Relaxed crystal structures

W2MoS6 (P63/mcm), relaxed in r2SCAN+rVV10:
{"group": "P6_3/mcm", "cell": {"a": 5.5, "c": 12.574}, "sites": [["Mo", "2a", 0, 0, 0.25], ["W", "4c", "1/3", "2/3", 0.25], ["S", "12k", 0.3342, 0, 0.1261]]}

W2SiS6 (Aem2), relaxed in r2SCAN+rVV10:
{"group": "Aem2", "cell": {"a": 6.319, "b": 23.608, "c": 5.506}, "sites": [["W", "4c", 0.1253, 0.25, 0], ["W", "4c", 0.6252, 0.25, -0.0006], ["S", "8d", 0.1247, 0.1838, 0.3333], ["S", "8d", 0.6246, 0.1838, 0.3321], ["S", "8d", 0.1855, 0.0478, 0.031], ["Si", "4a", 0, 0, 0.2809]]}

W2SiS6 (Aem2), relaxed in optB86b-vdW:
{"group": "Aem2", "cell": {"a": 6.309, "b": 23.416, "c": 5.516}, "sites": [["W", "4c", 0.1254, 0.25, 0], ["W", "4c", 0.6252, 0.25, -0.0007], ["S", "8d", 0.1247, 0.1827, 0.3332], ["S", "8d", 0.6245, 0.1827, 0.3316], ["S", "8d", 0.1892, 0.0482, 0.0317], ["Si", "4a", 0, 0, 0.2816]]}

Fe2RuS6 (P-3), relaxed in r2SCAN+rVV10:
{"group": "P-3", "cell": {"a": 7.74, "c": 9.478}, "sites": [["Ru", "1a", 0, 0, 0], ["Ru", "3e", 0.5, 0, 0], ["Fe", "2d", "1/3", "2/3", 0.6629], ["Fe", "6g", 0.166, 0.3337, 0.3372], ["S", "2c", 0, 0, 0.3873], ["S", "2d", "1/3", "2/3", 0.0586], ["S", "2d", "1/3", "2/3", 0.287], ["S", "6g", 0.9076, 0.3168, 0.2124], ["S", "6g", 0.5767, 0.6525, 0.5379], ["S", "6g", 0.2439, 0.9876, 0.8631]]}

Pt2SiS6 (P-31m), relaxed in r2SCAN+rVV10:
{"group": "P-31m", "cell": {"a": 5.955, "c": 5.556}, "sites": [["Si", "1a", 0, 0, 0], ["Pt", "2c", "1/3", "2/3", 0], ["S", "6k", 0.3253, 0, 0.2289]]}

Pt2GeS6 (P-31m), relaxed in r2SCAN+rVV10:
{"group": "P-31m", "cell": {"a": 6.038, "c": 5.571}, "sites": [["Ge", "1a", 0, 0, 0], ["Pt", "2c", "1/3", "2/3", 0], ["S", "6k", 0.3371, 0, 0.2313]]}

Pt2SnS6 (P-3m1), relaxed in r2SCAN+rVV10:
{"group": "P-3m1", "cell": {"a": 3.584, "c": 16.298}, "sites": [["Sn", "1a", 0, 0, 0], ["Pt", "2c", 0, 0, 0.3461], ["S", "2d", "1/3", "2/3", 0.0916], ["S", "2d", "1/3", "2/3", 0.42], ["S", "2d", "1/3", "2/3", 0.7285]]}

Pt2HfS6 (P3m1), relaxed in r2SCAN+rVV10:
{"group": "P3m1", "cell": {"a": 3.566, "c": 16.591}, "sites": [["Pt", "1a", 0, 0, 0], ["S", "1c", "2/3", "1/3", 0.9264], ["S", "1b", "1/3", "2/3", 0.0737], ["S", "1a", 0, 0, 0.2454], ["Pt", "1c", "2/3", "1/3", 0.3189], ["S", "1b", "1/3", "2/3", 0.3924], ["S", "1a", 0, 0, 0.5677], ["Hf", "1c", "2/3", "1/3", 0.656], ["S", "1b", "1/3", "2/3", 0.7445]]}

Pt2SnS6 (P3m1), relaxed in r2SCAN+rVV10:
{"group": "P3m1", "cell": {"a": 3.578, "c": 16.593}, "sites": [["Pt", "1a", 0, 0, 0], ["S", "1c", "2/3", "1/3", 0.9269], ["S", "1b", "1/3", "2/3", 0.0734], ["S", "1a", 0, 0, 0.2445], ["Pt", "1c", "2/3", "1/3", 0.3177], ["S", "1b", "1/3", "2/3", 0.3908], ["S", "1a", 0, 0, 0.5679], ["Sn", "1c", "2/3", "1/3", 0.6578], ["S", "1b", "1/3", "2/3", 0.7479]]}

PtSi2S6 (P-31m), relaxed in r2SCAN+rVV10:
{"group": "P-31m", "cell": {"a": 5.792, "c": 5.794}, "sites": [["Pt", "1a", 0, 0, 0], ["Si", "2c", "1/3", "2/3", 0], ["S", "6k", 0.3408, 0, 0.225]]}

Pt2SiS6 (R-3), relaxed in r2SCAN+rVV10:
{"group": "R-3", "cell": {"a": 5.954, "c": 16.681}, "sites": [["Si", "3a", 0, 0, 0], ["Pt", "6c", 0, 0, 0.3333], ["S", "18f", 0.3253, -0.0001, 0.0763]]}

Pt2SiS6 (Pnnm), relaxed in r2SCAN+rVV10:
{"group": "Pnnm", "cell": {"a": 5.192, "b": 5.694, "c": 10.6}, "sites": [["Si", "2a", 0, 0, 0], ["Pt", "4e", 0, 0, 0.3323], ["S", "4g", 0.2425, 0.3537, 0], ["S", "8h", 0.255, 0.357, 0.3397]]}

Pt2SiS6 (C2/m), relaxed in r2SCAN+rVV10:
{"group": "C2/m", "cell": {"a": 11.468, "b": 3.439, "c": 9.723, "beta": 115.25}, "sites": [["Pt", "4i", 0.3355, 0, 0.6721], ["Si", "2a", 0, 0, 0], ["S", "4i", 0.0077, 0, 0.2382], ["S", "4i", 0.3225, 0, 0.4203], ["S", "4i", 0.3451, 0, 0.9205]]}
